Relaxed point defects in Ge3CdO7 (P-1)

Each is one defect in a periodic cell, named by the atoms that it adds and removes. Nearby atoms may have rearranged, and its site needn't be the most stable one. Unless it was free, the lattice is the bulk crystal's, which may come from another functional.

One interstitial Ge atom (Cd8Ge25O56, charge +2), loosely relaxed in r2SCAN:
89
Lattice="-2.714 -7.8676 -5.6585 -8.0486 1.8029 5.8806 -7.5394 4.1853 -7.0267" pbc="T T T"
O -9.86 -3.523 -10.126
O -11.898 -1.843 -9.396
Cd -9.801 -1.293 -9.121
Ge -8.95 -4.224 -8.787
O -8.06 -2.803 -8.262
O -8.082 2.097 -8.068
O -12.145 -3.908 -7.729
O -5.601 -4.083 -7.53
Ge -7.466 0.436 -7.449
O -9.653 -4.86 -7.256
O -9.253 -0.103 -7.277
Ge -13.48 -2.882 -7.204
Ge -6.654 -2.689 -7.129
Ge -5.011 -5.71 -6.876
O -13.344 -1.169 -6.883
O -6.817 -1.026 -6.56
O -10.159 -2.538 -6.185
O -10.198 2.606 -6.173
O -4.219 -7.125 -5.98
Ge -11.964 1.926 -6.02
Ge -16.739 -1.074 -5.819
Ge -10.001 -0.835 -5.827
O -13.759 1.17 -5.839
O -7.539 -3.445 -5.667
O -7.191 1.334 -5.64
Ge -9.295 -4.033 -5.522
O -11.274 0.299 -5.383
O -4.769 0.35 -5.182
O -4.978 -4.721 -5.019
Ge -3.722 -3.339 -4.886
O -15.254 -0.908 -4.86
O -8.807 -5.696 -4.827
O -8.891 -0.72 -4.411
Cd -9.419 3.798 -4.397
Ge -14.477 0.586 -4.284
O -11.951 2.351 -4.165
Ge -7.769 0.622 -4.094
O -5.262 2.449 -3.991
Cd -13.642 -2.374 -3.948
Cd -7.114 -2.427 -3.755
O -11.507 -1.747 -3.816
O -9.302 -3.585 -3.651
O -4.839 -2.377 -3.677
Ge -5.563 -5.433 -3.433
O -15.54 1.732 -3.437
O -8.683 1.9 -3.28
Ge -12.96 3.53 -3.3
O -2.677 -3.479 -3.069
Cd -11.359 0.391 -3.106
O -13.548 -0.105 -2.97
O -13.166 -4.397 -2.891
O -6.764 -0.199 -2.899
Cd -4.581 0.492 -2.926
Ge -10.446 -2.579 -2.771
O -11.964 4.911 -2.832
O -6.717 -4.478 -2.471
Cd -8.918 -5.603 -2.402
Ge -3.883 -2.555 -2.177
O -3.111 -0.996 -1.865
O -9.486 -1.534 -1.656
O -13.622 2.852 -1.748
O -6.861 -2.263 -1.475
O -10.616 1.68 -1.457
Ge -8.799 2.332 -1.432
O -11.13 -3.399 -1.311
Ge -7.834 -0.877 -0.983
O -4.064 1.551 -1.04
O -14.008 5.223 -0.898
O -4.609 -3.213 -0.716
O -8.101 0.807 -0.676
Ge -6.566 -3.879 -0.61
Ge -1.82 -0.957 -0.601
O -8.475 -4.213 -0.394
O -12.27 -0.381 -0.381
O -11.534 4.246 -0.104
Ge -9.836 -2.649 0.036
Ge -11.555 1.195 -0.043
Ge -13.378 3.764 0.012
O -5.263 -0.773 0.156
O -8.641 3.126 0.337
Ge -4.913 0.932 0.419
O -8.451 -1.58 0.599
O -10.381 1.023 1.291
O -10.179 -3.822 1.404
O -3.66 0.965 1.676
Ge -9.356 2.404 1.822
Cd -8.574 -0.454 2.493
O -6.42 0.082 2.55
O -8.356 1.749 3.049

One interstitial Ge atom (Cd8Ge25O56, charge +3, atomic moments summing to 0.8 μB), loosely relaxed in r2SCAN:
89
Lattice="-2.714 -7.8676 -5.6585 -8.0486 1.8029 5.8806 -7.5394 4.1853 -7.0267" pbc="T T T"
O -9.901 -3.531 -10.145
O -11.881 -1.861 -9.395
Cd -9.811 -1.265 -9.106
Ge -9.001 -4.262 -8.801
O -8.117 -2.828 -8.292
O -8.098 2.085 -8.079
O -12.144 -3.912 -7.728
O -5.592 -4.027 -7.482
Ge -7.465 0.418 -7.451
O -9.675 -4.88 -7.259
O -9.243 -0.123 -7.263
Ge -13.479 -2.892 -7.188
Ge -6.772 -2.739 -7.107
Ge -5.017 -5.68 -6.867
O -13.319 -1.18 -6.867
O -6.777 -1.062 -6.589
O -10.195 -2.533 -6.188
O -10.207 2.627 -6.202
O -4.218 -7.1 -5.988
Ge -11.957 1.94 -6.021
O -13.757 1.179 -5.854
Ge -10.017 -0.837 -5.813
O -7.616 -3.469 -5.651
Ge -16.843 -1.135 -5.739
O -7.173 1.284 -5.646
Ge -9.381 -4.051 -5.503
O -11.257 0.328 -5.37
O -11.324 -4.725 -5.314
O -4.97 -4.714 -4.99
O -15.307 -0.892 -4.891
O -8.83 -5.71 -4.827
Ge -3.756 -3.346 -4.794
O -8.875 -0.752 -4.413
Cd -9.495 3.764 -4.382
Ge -14.518 0.597 -4.315
O -11.917 2.394 -4.177
Ge -7.767 0.599 -4.09
O -5.294 2.43 -4.008
Cd -13.661 -2.327 -3.944
O -11.512 -1.704 -3.815
Cd -7.176 -2.462 -3.726
O -4.891 -2.328 -3.675
O -9.361 -3.611 -3.638
O -15.593 1.725 -3.452
Ge -5.563 -5.46 -3.413
O -8.656 1.906 -3.298
Ge -12.961 3.537 -3.301
O -2.753 -3.454 -3.139
Cd -11.422 0.425 -3.093
O -13.575 -0.108 -3.03
O -13.116 -4.321 -2.876
O -6.775 -0.195 -2.855
Cd -4.57 0.514 -2.941
Ge -10.46 -2.541 -2.776
O -11.96 4.916 -2.824
O -6.699 -4.481 -2.464
Cd -8.885 -5.618 -2.415
Ge -3.933 -2.501 -2.172
O -3.104 -0.978 -1.884
O -13.627 2.837 -1.763
O -9.383 -1.609 -1.675
O -6.815 -2.273 -1.457
O -10.605 1.701 -1.463
Ge -8.797 2.323 -1.449
O -11.119 -3.305 -1.259
O -4.063 1.573 -1.05
Ge -7.755 -0.848 -0.999
O -14.02 5.203 -0.894
O -4.571 -3.234 -0.713
O -8.142 0.804 -0.653
Ge -6.518 -3.892 -0.606
Ge -1.808 -0.937 -0.616
O -8.44 -4.231 -0.43
O -11.991 -0.449 -0.351
Ge -9.635 -2.8 -0.094
O -11.535 4.24 -0.087
Ge -11.455 1.202 -0.005
Ge -13.371 3.729 -0.005
O -5.28 -0.761 0.128
Ge -4.923 0.944 0.4
O -8.476 -1.568 0.581
O -12.791 2.108 0.681
O -10.193 -3.791 1.339
O -10.32 1.08 1.35
O -3.674 0.964 1.665
Ge -9.297 2.461 1.866
Cd -8.568 -0.426 2.484
O -6.422 0.067 2.539
O -8.328 1.784 3.105

O in place of one Cd atom (Cd7Ge24O57, charge -2), loosely relaxed in r2SCAN:
88
Lattice="-2.714 -7.8676 -5.6585 -8.0486 1.8029 5.8806 -7.5394 4.1853 -7.0267" pbc="T T T"
O -10.125 -3.774 -9.925
Cd -9.787 -1.521 -9.297
O -11.978 -1.974 -9.216
Ge -9.006 -4.355 -8.764
O -8.136 -2.887 -8.281
O -7.931 2.081 -7.952
O -5.693 -4.195 -7.627
O -9.142 -0.209 -7.455
Ge -7.35 0.442 -7.395
Ge -13.586 -2.902 -7.336
Ge -6.725 -2.836 -7.176
O -13.432 -1.19 -6.976
Ge -4.924 -5.782 -6.915
O -6.615 -1.12 -6.755
O -16.706 -2.51 -6.394
O -10.154 -2.579 -6.303
Ge -16.667 -0.779 -6.223
O -10.165 2.537 -6.084
Ge -9.953 -0.877 -5.964
Ge -11.942 1.902 -6.004
O -13.727 1.162 -5.937
O -14.266 -3.515 -5.799
O -7.515 -3.514 -5.723
O -7.133 1.33 -5.625
Ge -9.302 -4.059 -5.519
O -11.238 0.231 -5.42
O -4.842 -4.789 -5.13
O -8.734 -5.735 -4.868
O -15.664 -0.436 -4.793
O -8.735 -0.691 -4.694
O -2.464 -5.795 -4.623
Ge -14.35 0.632 -4.346
Cd -9.594 3.736 -4.262
O -12.211 2.287 -4.166
Ge -7.824 0.707 -4.087
Cd -13.505 -2.579 -3.977
O -5.134 2.49 -3.988
O -6.312 -6.708 -3.945
O -8.989 -3.349 -3.813
O -11.424 -2.082 -3.823
Cd -7.073 -2.187 -3.738
Ge -5.24 -5.317 -3.474
O -4.95 -1.777 -3.529
O -14.91 2.083 -3.46
O -3.289 -3.912 -3.291
Ge -13.365 3.405 -3.337
O -13.457 -0.327 -3.212
O -8.979 1.738 -3.226
Cd -11.22 0.079 -3.033
O -6.695 0.055 -2.995
Cd -4.473 0.396 -2.991
O -12.108 4.729 -2.949
Ge -10.398 -2.959 -2.706
Cd -8.362 -5.426 -2.605
O -10.498 -4.83 -2.583
O -6.365 -4.215 -2.579
Ge -3.96 -2.557 -2.37
O -9.575 -1.392 -2.133
O -9.536 3.84 -1.958
O -2.925 -1.249 -1.844
O -13.583 2.937 -1.618
O -6.977 2.872 -1.571
O -7.059 -2.106 -1.25
O -10.675 1.523 -1.317
Ge -8.884 2.175 -1.331
O -11.306 -3.075 -1.079
O -3.983 1.448 -1.096
O -4.609 -3.144 -0.782
Ge -8.459 -1.107 -0.777
Ge -6.46 -3.768 -0.688
O -8.165 0.615 -0.695
O -8.273 -4.314 -0.626
Ge -1.748 -1.107 -0.54
O -1.45 0.603 -0.422
O -11.844 -0.714 -0.086
Ge -13.327 3.821 0.054
Ge -11.453 0.975 0.197
O -5.173 -0.735 0.376
Ge -4.777 0.961 0.393
O -8.512 2.97 0.414
Ge -11.065 -2.272 0.616
O -9.311 -1.758 0.631
O -12.712 2.133 0.638
O -10.269 1.034 1.485
Ge -8.946 2.138 2.029
O -8.112 0.448 2.316
O -6.705 0.509 2.772
O -10.28 3.231 2.852

O in place of one Cd atom (Cd7Ge24O57, charge -4), loosely relaxed in r2SCAN:
88
Lattice="-2.714 -7.8676 -5.6585 -8.0486 1.8029 5.8806 -7.5394 4.1853 -7.0267" pbc="T T T"
O -10.021 -3.654 -9.93
Cd -9.692 -1.396 -9.291
O -11.893 -1.841 -9.244
Ge -8.976 -4.337 -8.757
O -8.108 -2.885 -8.21
O -7.963 2.083 -8.19
O -12.152 -3.974 -7.674
Ge -7.408 0.451 -7.601
O -9.211 -0.2 -7.401
O -5.699 -3.908 -7.289
O -9.662 -4.905 -7.214
Ge -13.369 -2.81 -7.151
Ge -6.927 -2.756 -6.875
O -13.208 -1.097 -6.862
Ge -5.175 -5.708 -6.784
O -6.723 -1.031 -6.707
O -10.001 2.46 -6.252
O -10.288 -2.569 -6.116
Ge -16.618 -0.862 -6.127
Ge -11.785 1.911 -6.09
O -4.393 -7.192 -5.926
Ge -9.954 -0.863 -5.927
O -13.683 1.252 -5.871
O -7.132 1.364 -5.802
O -14.221 -3.49 -5.729
Ge -9.507 -4.086 -5.352
O -7.768 -3.352 -5.413
O -11.228 0.252 -5.444
O -4.816 -4.741 -4.98
O -15.384 -0.766 -4.85
O -8.902 -5.713 -4.715
O -8.77 -0.673 -4.614
O -2.45 -5.925 -4.548
Cd -9.45 3.825 -4.466
Ge -14.406 0.629 -4.341
Ge -7.733 0.735 -4.225
O -11.73 2.383 -4.206
O -5.203 2.466 -4.049
O -6.302 -6.773 -3.874
Cd -13.652 -2.426 -3.747
O -11.528 -1.886 -3.73
O -5.035 -1.93 -3.596
O -9.416 -3.608 -3.47
O -15.539 1.679 -3.492
Ge -5.407 -5.323 -3.385
Cd -7.248 -2.153 -3.418
O -8.823 1.882 -3.407
Ge -12.789 3.555 -3.383
O -2.96 -3.733 -3.315
O -13.337 -0.055 -3.19
O -6.543 0.062 -3.218
Cd -11.146 0.303 -3.117
Cd -4.377 0.466 -2.991
O -11.879 4.939 -2.753
O -13.321 -4.313 -2.629
O -6.506 -4.232 -2.498
Ge -10.529 -2.584 -2.508
Ge -3.944 -2.551 -2.439
Cd -8.865 -5.587 -2.317
O -9.512 -1.203 -2.034
O -2.999 -1.161 -1.923
O -13.57 2.914 -1.896
Ge -8.798 2.229 -1.488
O -10.609 1.602 -1.363
O -8.015 0.667 -1.176
O -7.097 -2.074 -1.14
O -11.346 -3.214 -1.043
O -4.579 -3.156 -0.836
O -4.234 1.637 -0.818
O -14.03 5.292 -0.823
Ge -1.7 -1.002 -0.733
Ge -6.445 -3.748 -0.622
O -8.18 -4.477 -0.542
Ge -8.405 -0.951 -0.489
O -11.6 -0.731 -0.097
Ge -13.31 3.788 -0.046
Ge -11.441 0.999 0.115
O -4.953 -0.797 0.151
O -9.28 -2.239 0.396
O -8.532 2.875 0.363
O -12.779 2.097 0.471
Ge -11.025 -2.357 0.692
Ge -4.976 0.882 0.663
O -8.24 -0.161 1.16
O -10.466 1.352 1.514
Ge -8.685 1.466 1.619
O -6.053 0.223 2.388
O -8.3 1.974 3.223

O in place of one Cd atom (Cd7Ge24O57, charge -1, atomic moments summing to 0.8 μB), loosely relaxed in r2SCAN:
88
Lattice="-2.714 -7.8676 -5.6585 -8.0486 1.8029 5.8806 -7.5394 4.1853 -7.0267" pbc="T T T"
O -10.126 -3.773 -9.936
Cd -9.809 -1.524 -9.282
O -11.989 -1.984 -9.24
Ge -9.024 -4.347 -8.76
O -8.127 -2.884 -8.29
O -7.938 2.087 -8.006
O -5.666 -4.127 -7.587
O -9.121 -0.208 -7.467
Ge -7.346 0.455 -7.397
Ge -13.58 -2.896 -7.339
Ge -6.758 -2.823 -7.137
O -13.407 -1.184 -6.995
Ge -4.955 -5.733 -6.89
O -6.615 -1.112 -6.748
O -16.728 -2.534 -6.394
O -10.143 -2.581 -6.318
Ge -16.651 -0.807 -6.219
O -10.151 2.535 -6.113
Ge -9.939 -0.879 -5.985
O -13.703 1.172 -5.951
Ge -11.911 1.888 -6.042
O -14.265 -3.491 -5.793
O -7.541 -3.527 -5.695
O -7.131 1.317 -5.631
Ge -9.322 -4.061 -5.521
O -11.22 0.223 -5.443
O -4.817 -4.789 -5.123
O -8.793 -5.758 -4.86
O -15.591 -0.506 -4.822
O -8.74 -0.722 -4.691
O -2.422 -5.796 -4.599
Ge -14.336 0.626 -4.372
Cd -9.592 3.724 -4.293
O -12.087 2.283 -4.178
Ge -7.837 0.689 -4.099
Cd -13.58 -2.472 -3.97
O -5.155 2.483 -3.971
O -6.356 -6.691 -3.938
O -9.03 -3.4 -3.779
O -11.457 -2.119 -3.824
Cd -7.081 -2.197 -3.714
Ge -5.265 -5.322 -3.479
O -4.943 -1.764 -3.541
O -14.838 2.089 -3.471
O -3.249 -3.899 -3.278
Ge -13.244 3.306 -3.293
O -13.418 -0.286 -3.225
O -8.986 1.723 -3.236
O -6.748 0.03 -2.968
Cd -11.203 0.075 -3.043
Cd -4.559 0.409 -2.943
O -12.14 4.734 -2.929
O -13.106 -4.532 -2.826
Ge -10.428 -2.954 -2.694
Cd -8.384 -5.417 -2.608
O -10.582 -4.93 -2.605
O -6.369 -4.208 -2.585
Ge -3.944 -2.544 -2.387
O -9.586 -1.388 -2.142
O -9.562 3.829 -1.997
O -2.924 -1.211 -1.866
O -13.57 2.921 -1.584
O -6.979 2.87 -1.562
Ge -8.903 2.167 -1.355
O -7.062 -2.11 -1.261
O -10.682 1.521 -1.294
O -11.284 -3.098 -1.066
O -4.008 1.496 -1.092
O -4.598 -3.122 -0.797
Ge -8.455 -1.103 -0.794
Ge -6.456 -3.768 -0.691
O -8.184 0.625 -0.651
O -8.271 -4.333 -0.635
Ge -1.745 -1.085 -0.559
O -1.481 0.629 -0.428
O -11.788 -0.726 -0.051
Ge -13.316 3.817 0.075
Ge -11.435 0.963 0.233
O -5.181 -0.728 0.399
Ge -4.798 0.974 0.388
O -8.573 3.031 0.358
Ge -11.02 -2.285 0.637
O -9.274 -1.758 0.635
O -12.671 2.139 0.681
O -10.178 1.013 1.492
Ge -9.121 2.353 1.953
O -7.945 0.289 2.381
O -6.699 0.415 2.755

O in place of one Cd atom (Cd7Ge24O57, charge -3, atomic moments summing to 0.9 μB), loosely relaxed in r2SCAN:
88
Lattice="-2.714 -7.8676 -5.6585 -8.0486 1.8029 5.8806 -7.5394 4.1853 -7.0267" pbc="T T T"
O -9.976 -3.623 -10.003
Cd -9.72 -1.351 -9.289
O -11.914 -1.887 -9.222
Ge -8.95 -4.286 -8.792
O -14.613 -2.904 -8.414
O -8.129 -2.826 -8.207
O -7.943 2.086 -8.164
O -12.168 -3.959 -7.697
Ge -7.399 0.446 -7.592
O -5.765 -4.02 -7.369
O -9.215 -0.18 -7.389
O -9.653 -4.885 -7.255
Ge -13.375 -2.795 -7.169
Ge -6.86 -2.737 -6.944
Ge -5.185 -5.791 -6.787
O -13.242 -1.093 -6.837
O -6.703 -1.014 -6.68
O -10.013 2.418 -6.194
O -10.297 -2.567 -6.122
Ge -16.649 -0.89 -6.087
Ge -11.818 1.887 -6.04
Ge -9.971 -0.859 -5.928
O -13.719 1.242 -5.841
O -7.105 1.357 -5.784
O -14.196 -3.512 -5.749
O -7.726 -3.321 -5.475
Ge -9.445 -4.058 -5.404
O -11.262 0.226 -5.417
O -4.862 -4.798 -5.036
O -15.39 -0.806 -4.836
O -8.833 -5.651 -4.707
O -2.399 -5.82 -4.554
O -8.796 -0.666 -4.605
Cd -9.429 3.846 -4.483
Ge -14.428 0.589 -4.312
Ge -7.774 0.751 -4.24
O -11.78 2.352 -4.165
O -5.186 2.472 -4.041
O -6.301 -6.776 -3.869
Cd -13.646 -2.532 -3.764
O -11.557 -1.898 -3.733
O -9.369 -3.552 -3.513
Cd -7.243 -2.178 -3.491
O -5.06 -1.783 -3.512
O -15.533 1.697 -3.491
Ge -5.38 -5.325 -3.386
O -8.836 1.909 -3.401
Ge -12.801 3.562 -3.356
O -3.23 -3.811 -3.31
O -13.401 -0.095 -3.118
O -6.653 0.1 -3.135
Cd -11.226 0.285 -3.081
Cd -4.451 0.46 -2.922
O -13.296 -4.438 -2.631
O -6.495 -4.241 -2.493
Ge -10.542 -2.619 -2.544
Ge -4.007 -2.525 -2.386
Cd -8.769 -5.527 -2.314
O -9.563 -1.222 -2.01
O -2.964 -1.199 -1.914
O -13.545 2.901 -1.858
Ge -8.809 2.283 -1.51
O -7.981 0.649 -1.252
O -10.567 1.559 -1.337
O -7.119 -2.108 -1.171
O -11.318 -3.22 -1.048
O -4.611 -3.165 -0.799
O -4.236 1.543 -0.823
O -13.995 5.278 -0.847
Ge -1.722 -1.065 -0.67
Ge -6.462 -3.764 -0.596
Ge -8.41 -1.016 -0.571
O -8.239 -4.375 -0.486
O -1.62 0.629 -0.263
O -11.835 -0.726 -0.113
Ge -13.282 3.779 -0.036
Ge -11.424 0.963 0.137
O -4.948 -0.825 0.182
O -8.51 2.868 0.308
O -9.391 -1.839 0.641
O -12.688 2.12 0.558
Ge -11.112 -2.311 0.657
Ge -4.992 0.857 0.693
O -7.759 0.088 0.791
O -10.282 1.02 1.461
Ge -8.582 1.495 1.57
O -6.063 0.236 2.412
O -8.194 2.013 3.152

O in place of one Ge atom (Cd8Ge23O57, charge -2), loosely relaxed in r2SCAN:
88
Lattice="-2.714 -7.8676 -5.6585 -8.0486 1.8029 5.8806 -7.5394 4.1853 -7.0267" pbc="T T T"
O -10.166 -3.85 -9.921
O -11.738 -1.845 -9.428
Cd -9.503 -1.511 -9.442
Ge -9.08 -4.402 -8.73
O -8.223 -2.983 -8.1
O -8.062 2.007 -8.111
O -5.64 -3.899 -7.499
O -9.148 -0.29 -7.416
Ge -7.388 0.397 -7.34
Ge -13.485 -2.919 -7.213
O -13.163 -1.226 -7.02
Ge -5.002 -5.578 -6.889
Ge -6.919 -2.838 -6.911
O -6.802 -6.139 -6.747
O -6.687 -1.151 -6.512
O -10.108 2.553 -6.271
O -13.598 1.225 -6.17
Ge -11.914 1.903 -6.19
O -10.268 -2.629 -6.113
Ge -16.446 -0.875 -6.142
O -4.34 -7.098 -6.047
Ge -9.994 -0.912 -5.981
O -14.252 -3.455 -5.691
O -7.174 1.301 -5.652
O -11.179 0.28 -5.509
Ge -9.5 -4.138 -5.38
O -7.698 -3.531 -5.446
O -4.721 -4.698 -5.075
O -8.835 -5.78 -4.751
O -8.775 -0.8 -4.667
O -15.574 -0.722 -4.674
O -11.715 2.443 -4.294
Cd -9.616 3.725 -4.341
Ge -7.853 0.617 -4.127
O -6.341 -6.752 -3.975
Cd -13.814 -1.819 -4.049
O -5.243 2.396 -3.947
O -11.65 -1.702 -3.765
Cd -7.014 -2.287 -3.699
O -4.842 -1.841 -3.708
O -14.035 1.368 -3.719
Ge -5.323 -5.368 -3.501
O -9.564 -3.701 -3.521
O -2.673 -3.599 -3.384
Ge -12.973 3.286 -3.338
Cd -11.168 0.462 -3.199
O -15.397 1.597 -3.243
O -8.965 1.673 -3.231
O -6.767 -0.049 -2.98
O -13.443 0.273 -3.02
O -13.065 -4.232 -2.857
Cd -4.609 0.411 -2.895
O -11.986 4.735 -2.833
Ge -10.562 -2.49 -2.696
O -6.42 -4.291 -2.606
Ge -3.799 -2.522 -2.512
Cd -8.802 -5.749 -2.405
O -9.545 -1.13 -2.189
O -2.928 -1.058 -1.991
O -9.485 3.826 -2.003
O -13.598 2.867 -1.668
O -7.082 -2.202 -1.458
O -7.032 2.828 -1.507
Ge -8.889 2.171 -1.36
O -10.688 1.614 -1.268
O -11.205 -3.144 -1.149
O -4.441 -3.181 -1.003
Ge -8.289 -1.051 -0.922
O -14.058 5.27 -0.794
Ge -6.354 -3.826 -0.705
Ge -1.73 -0.953 -0.671
O -8.132 -4.502 -0.633
O -8.142 0.66 -0.595
O -11.591 -0.783 -0.168
O -5.037 -0.686 0.025
Ge -13.313 3.811 0.052
Ge -11.49 0.924 0.191
Ge -4.828 1.002 0.378
O -8.62 3.037 0.413
O -9.083 -1.718 0.532
Ge -10.869 -2.305 0.627
O -12.689 2.13 0.671
O -10.315 -3.985 1.166
O -10.22 1.038 1.431
Ge -9.302 2.456 1.985
Cd -8.549 -0.553 2.428
O -6.44 -0.083 2.557
O -8.286 1.729 3.168

O in place of one Ge atom (Cd8Ge23O57, charge -4), loosely relaxed in r2SCAN:
88
Lattice="-2.714 -7.8676 -5.6585 -8.0486 1.8029 5.8806 -7.5394 4.1853 -7.0267" pbc="T T T"
O -10.128 -3.652 -9.865
O -11.763 -1.754 -9.41
Cd -9.398 -1.42 -9.42
Ge -9.059 -4.35 -8.726
O -8.083 2.056 -8.173
O -8.13 -2.992 -8.114
O -12.124 -3.939 -7.612
O -5.638 -3.936 -7.453
Ge -7.475 0.364 -7.517
O -9.319 -0.161 -7.45
Ge -13.553 -3.001 -7.154
O -9.684 -4.988 -7.125
O -13.305 -1.264 -6.977
Ge -5.043 -5.604 -6.922
Ge -6.87 -2.834 -6.878
O -7.094 -1.151 -6.405
O -10.116 2.516 -6.37
Ge -11.912 1.926 -6.235
O -4.35 -7.129 -6.111
O -10.169 -2.598 -6.061
Ge -16.502 -0.88 -6.148
O -13.632 1.18 -6.098
Ge -9.973 -0.871 -5.995
O -7.275 1.357 -5.754
O -14.361 -3.539 -5.683
O -11.318 0.204 -5.585
O -7.663 -3.592 -5.418
Ge -9.465 -4.14 -5.322
O -4.743 -4.735 -5.073
O -15.561 -0.802 -4.714
Cd -13.469 -0.599 -4.577
O -8.927 -0.564 -4.57
O -11.591 2.523 -4.48
Cd -9.566 3.799 -4.361
Ge -7.686 0.689 -4.175
O -6.328 -6.766 -4.002
O -5.54 2.233 -3.977
O -11.698 -1.612 -3.752
O -5.005 -2.01 -3.72
Cd -7.187 -2.317 -3.645
Ge -5.367 -5.344 -3.498
O -9.577 -3.648 -3.5
O -2.717 -3.611 -3.378
Cd -10.666 0.517 -3.351
O -15.441 1.568 -3.308
Ge -12.899 3.017 -3.302
O -8.71 1.834 -3.241
Cd -4.544 0.366 -3.055
O -6.747 -0.146 -3.011
O -12.746 1.065 -2.985
O -13.095 -4.327 -2.85
O -11.955 4.562 -2.832
Ge -10.673 -2.485 -2.694
O -6.523 -4.343 -2.579
Ge -3.89 -2.567 -2.55
Cd -8.878 -5.963 -2.325
O -9.557 -1.194 -2.153
O -3.023 -1.087 -2.057
O -12.905 0.461 -1.68
O -13.75 2.948 -1.679
O -7.098 -2.199 -1.391
O -10.566 1.691 -1.39
Ge -8.802 2.251 -1.345
O -11.234 -3.201 -1.159
O -4.128 1.665 -1.113
O -4.547 -3.179 -1.005
Ge -8.324 -1.051 -0.879
Ge -1.782 -0.971 -0.769
O -14.15 5.302 -0.834
O -8.202 -4.513 -0.656
Ge -6.419 -3.836 -0.714
O -8.11 0.662 -0.628
Ge -11.677 0.933 -0.179
O -11.541 -0.831 -0.131
O -5.096 -0.706 0.008
Ge -13.421 3.793 -0.02
Ge -4.846 0.976 0.374
O -8.598 3.042 0.418
O -9.085 -1.76 0.558
O -12.834 2.083 0.575
Ge -10.911 -2.312 0.658
O -6.119 2.06 0.97
O -10.347 -3.985 1.179
O -10.481 1.115 1.242
Ge -9.429 2.352 1.889
Cd -8.446 -0.775 2.476
O -6.346 -0.258 2.601
O -8.347 1.57 2.983

O in place of one Ge atom (Cd8Ge23O57, charge -6), loosely relaxed in r2SCAN:
88
Lattice="-2.714 -7.8676 -5.6585 -8.0486 1.8029 5.8806 -7.5394 4.1853 -7.0267" pbc="T T T"
O -10.015 -3.528 -9.702
Cd -9.812 -1.207 -9.38
O -12.277 -2.248 -9.101
Ge -8.763 -4.103 -8.675
O -7.856 -2.665 -8.21
O -7.868 2.224 -7.937
O -5.78 -4.212 -7.687
Ge -13.266 -2.757 -7.522
Ge -7.396 0.522 -7.416
O -9.136 -0.195 -7.312
O -9.375 -4.9 -7.193
Ge -6.347 -2.61 -7.084
O -13.233 -1.083 -6.933
Ge -4.981 -5.661 -6.793
O -6.675 -0.912 -6.597
O -16.751 -2.507 -6.376
O -10.144 2.521 -6.258
O -10.174 -2.605 -6.234
Ge -16.623 -0.764 -6.146
Ge -11.92 1.919 -6.15
O -14.121 -3.395 -5.933
Ge -9.951 -0.893 -5.899
O -13.691 1.218 -5.903
Ge -9.142 -4.021 -5.555
O -7.461 -3.27 -5.643
O -7.193 1.413 -5.61
O -11.211 0.279 -5.472
O -5.239 -4.887 -5.186
O -15.319 -0.735 -4.902
O -8.682 -5.669 -4.803
O -8.788 -0.802 -4.56
O -2.324 -5.765 -4.519
Cd -9.339 3.619 -4.448
Ge -14.391 0.647 -4.346
O -11.906 2.328 -4.18
Ge -7.791 0.611 -4.139
Cd -13.596 -2.368 -4.041
O -5.117 2.617 -4.036
O -11.459 -1.812 -3.924
O -4.628 -1.775 -3.879
Cd -6.831 -2.347 -3.766
O -9.334 -3.586 -3.673
Ge -5.375 -5.407 -3.47
O -15.177 1.914 -3.408
Ge -12.916 3.516 -3.311
O -8.938 1.63 -3.23
O -4.071 -4.274 -3.072
O -13.414 -0.134 -3.133
O -6.664 -0.128 -3.085
Cd -11.243 0.327 -3.092
O -13.256 -4.468 -3.027
Cd -4.594 0.518 -2.945
O -12.058 4.959 -2.789
Ge -10.507 -2.617 -2.719
O -6.647 -4.422 -2.593
Cd -8.864 -5.567 -2.471
Ge -3.721 -2.616 -2.54
O -2.049 -3.106 -2.446
O -9.637 -1.236 -1.997
O -9.533 3.651 -2.041
O -3.219 -0.958 -1.86
O -13.532 2.978 -1.698
O -7.043 -2.193 -1.491
O -11.274 -3.471 -1.421
Ge -9.089 2.052 -1.301
O -10.796 1.394 -1.207
O -4.07 1.509 -1.089
O -4.646 -3.023 -0.882
Ge -6.438 -3.822 -0.788
Ge -8.299 -1.123 -0.801
Ge -1.826 -1.047 -0.767
O -8.057 0.643 -0.771
O -8.238 -4.395 -0.609
O -12.576 -0.532 -0.641
O -1.55 0.637 -0.398
Ge -13.174 3.933 -0.025
O -5.213 -0.736 0.236
Ge -11.847 0.773 0.278
O -8.676 2.952 0.309
Ge -4.777 0.947 0.428
O -8.676 -1.774 0.729
O -12.661 2.303 0.67
O -10.317 0.833 1.261
O -3.603 0.925 1.738
Ge -9.452 2.316 1.794
Cd -8.45 -0.443 2.362
O -6.351 0.119 2.549
O -8.336 1.742 2.974
